Relaxed crystal structures

MnFe4Ga (Cmmm), relaxed in PBEsol:
{"group": "Cmmm", "cell": {"a": 3.503, "b": 10.336, "c": 3.622}, "sites": [["Ga", "2a", 0, 0, 0], ["Mn", "2c", 0.5, 0, 0.5], ["Fe", "4i", 0, 0.3221, 0], ["Fe", "4j", 0, 0.1741, 0.5]]}

Ni2MnGa (I4/mmm), relaxed in PBEsol:
{"group": "I4/mmm", "cell": {"a": 3.73, "c": 6.667}, "sites": [["Ga", "2a", 0, 0, 0], ["Mn", "2b", 0, 0, 0.5], ["Ni", "4d", 0, 0.5, 0.25]]}

Mn10Ga3Ge3 (P-62m), relaxed in PBEsol:
{"group": "P-62m", "cell": {"a": 7.039, "c": 4.875}, "sites": [["Mn", "4h", "1/3", "2/3", 0.2482], ["Mn", "3f", 0.2433, 0, 0], ["Ge", "3f", 0.6045, 0, 0], ["Mn", "3g", 0.7589, 0, 0.5], ["Ga", "3g", 0.3974, 0, 0.5]]}
